Relaxed structures: Im-3m W(111) on Fm-3m K2O(111)

1 cell of W(111) on 1 of K2O(111), with [1-10] along [10-1]; the film is strained by +0.2% and +0.2% in the plane and +0.0% along its normal. The learned potential PET-MAD placed the film on the substrate, for up to three pairs of terminations. DFT then relaxed up to 6 Å on each side of the interface, with the rest of the substrate held and the rest of the film rigid, and the same atoms of each slab alone.

The interface (K10O5W13), relaxed in r2SCAN+rVV10:
28
Lattice="4.477 0 0 -2.2385 3.8772 0 0 0 43.2" pbc="T T F"
K 2.24 1.284 7.446
O 0 2.579 8.492
K -2.235 3.873 9.4
K -0.002 2.581 11.224
O -2.236 3.875 12.139
K 2.239 1.292 13.034
K 0 0 14.862
O 2.239 1.292 15.776
K 0 2.585 16.69
K 2.239 1.292 18.518
O 0.002 2.586 19.532
K 0.003 0.002 20.297
K 0.012 2.593 22.258
O 0.014 0.009 23.155
K 2.25 1.303 23.434
W 0.006 0.014 25.143
W 0.016 2.595 26.041
W 2.252 1.304 26.91
W 0.003 0.017 27.844
W 0.004 2.602 28.727
W 2.242 1.31 29.622
W -0.004 0.022 30.541
W -0.002 2.606 31.462
W 2.237 1.312 32.37
W 0 0.02 33.285
W 0 2.601 34.255
W 2.241 1.31 35.038
W 0.001 0.018 35.768

The strained slab of Im-3m W(111) alone (W13), relaxed in r2SCAN+rVV10:
13
Lattice="4.477 0 0 -2.2385 3.8772 0 0 0 24" pbc="T T F"
W 0.004 0.025 6.814
W 0.007 2.607 7.537
W 2.255 1.31 8.254
W 0.015 0.018 9.297
W 0.012 2.605 10.175
W 2.254 1.311 11.093
W 0.013 0.02 12.028
W 0.015 2.604 12.949
W 2.255 1.31 13.857
W 0.017 0.017 14.771
W 0.017 2.599 15.742
W 2.258 1.308 16.525
W 0.018 0.016 17.255
